Relaxed crystal structures

WReAl (P4/nmm), relaxed in r2SCAN:
{"group": "P4/nmm", "origin": 2, "cell": {"a": 3.138, "c": 9.065}, "sites": [["Al", "2c", 0.25, 0.25, 0.2504], ["Re", "2c", 0.25, 0.25, 0.5797], ["W", "2c", 0.25, 0.25, 0.9249]]}

WOsAl (P4/nmm), relaxed in r2SCAN:
{"group": "P4/nmm", "origin": 2, "cell": {"a": 3.14, "c": 8.911}, "sites": [["Al", "2c", 0.25, 0.25, 0.0845], ["W", "2c", 0.25, 0.25, 0.4186], ["Os", "2c", 0.25, 0.25, 0.7724]]}

TaOsAl (P4/nmm), relaxed in r2SCAN:
{"group": "P4/nmm", "origin": 2, "cell": {"a": 3.161, "c": 9.143}, "sites": [["Al", "2c", 0.25, 0.25, 0.082], ["Ta", "2c", 0.25, 0.25, 0.404], ["Os", "2c", 0.25, 0.25, 0.7738]]}

WReAl (P4/mmm), relaxed in r2SCAN:
{"group": "P4/mmm", "cell": {"a": 3.155, "c": 17.865}, "sites": [["W", "1a", 0, 0, 0], ["Re", "2h", 0.5, 0.5, 0.0862], ["Al", "2g", 0, 0, 0.1638], ["Al", "2h", 0.5, 0.5, 0.2465], ["Re", "2g", 0, 0, 0.3258], ["W", "2h", 0.5, 0.5, 0.4112], ["W", "1b", 0, 0, 0.5]]}

WReAl (P4mm), relaxed in r2SCAN:
{"group": "P4mm", "cell": {"a": 3.139, "c": 9.068}, "sites": [["Al", "1a", 0, 0, 0], ["Al", "1b", 0.5, 0.5, 0.1649], ["Re", "1a", 0, 0, 0.3235], ["W", "1b", 0.5, 0.5, 0.4901], ["Re", "1a", 0, 0, 0.6641], ["W", "1b", 0.5, 0.5, 0.834]]}
